Relaxed point defects in Cs2HgCd2Te4 (Ibam)

Each is one defect in a periodic cell, named by the atoms that it adds and removes. Nearby atoms may have rearranged, and its site needn't be the most stable one. Unless it was free, the lattice is the bulk crystal's, which may come from another functional.

One Cd vacancy (Cd15Cs16Hg8Te32), relaxed in r2SCAN+rVV10:
71
Lattice="13.4709 0 0 -6.7354 13.1784 0 -13.4709 0 15.3906" pbc="T T T"
Cs 4.967 5.017 0.004
Cs 8.574 8.103 0.031
Cs -1.59 11.581 0.019
Cs 5.199 11.575 0.031
Cs -1.73 5.035 0.068
Te 1.582 5.135 1.896
Te 4.834 1.708 2.143
Te -4.96 11.347 2.066
Te 5.228 8.223 2.191
Te -1.465 8.352 2.185
Te 1.971 11.556 2.239
Te 8.447 4.658 2.265
Te -1.032 1.745 2.899
Cd 3.109 3.628 3.586
Hg -3.572 13.177 3.737
Cd 6.735 2.87 3.847
Hg 0 6.297 3.847
Hg 6.735 6.418 3.847
Cd -3.39 9.533 3.809
Cd -6.736 10.095 3.847
Cd 0 10.209 3.847
Cd 3.389 9.533 3.886
Hg -9.9 13.177 3.957
Cd -3.11 3.628 4.108
Te 1.031 1.745 4.795
Te 5.022 4.658 5.429
Te -5.229 8.223 5.503
Te 1.464 8.352 5.509
Te -1.972 11.556 5.456
Te -4.835 1.708 5.551
Te -8.511 11.347 5.629
Te -1.583 5.135 5.799
Cs 1.729 5.035 7.627
Cs -1.626 1.64 7.697
Cs -4.968 5.017 7.69
Cs -8.575 8.103 7.663
Cs -1.824 8.298 7.727
Cs -11.882 11.581 7.675
Cs -5.2 11.575 7.663
Cs 5.265 1.555 7.768
Te 1.808 1.741 9.756
Te -8.25 4.871 9.816
Te -5.221 8.331 9.845
Te -1.838 11.468 9.842
Te -4.866 1.743 9.896
Te -1.554 4.865 9.894
Te -11.941 8.335 9.851
Te -8.58 11.482 9.868
Hg 3.335 0.02 11.488
Cd -6.736 3.03 11.542
Cd 0 3.012 11.542
Cd -10.116 3.599 11.471
Hg -13.471 6.608 11.542
Hg -6.736 6.593 11.542
Cd -10.098 9.602 11.544
Cd -3.374 9.602 11.54
Cd -13.471 10.192 11.542
Cd -6.736 10.191 11.542
Hg -3.336 0.02 11.597
Cd -3.355 3.599 11.614
Te -8.606 1.743 13.189
Te -11.918 4.865 13.191
Te -15.002 8.335 13.234
Te -8.251 8.331 13.24
Te -11.634 11.468 13.243
Te -4.892 11.482 13.217
Te -1.809 1.741 13.329
Te -5.222 4.871 13.269
Cs -5.266 1.555 15.317
Cs -11.846 1.64 15.388
Cs -11.648 8.298 15.358
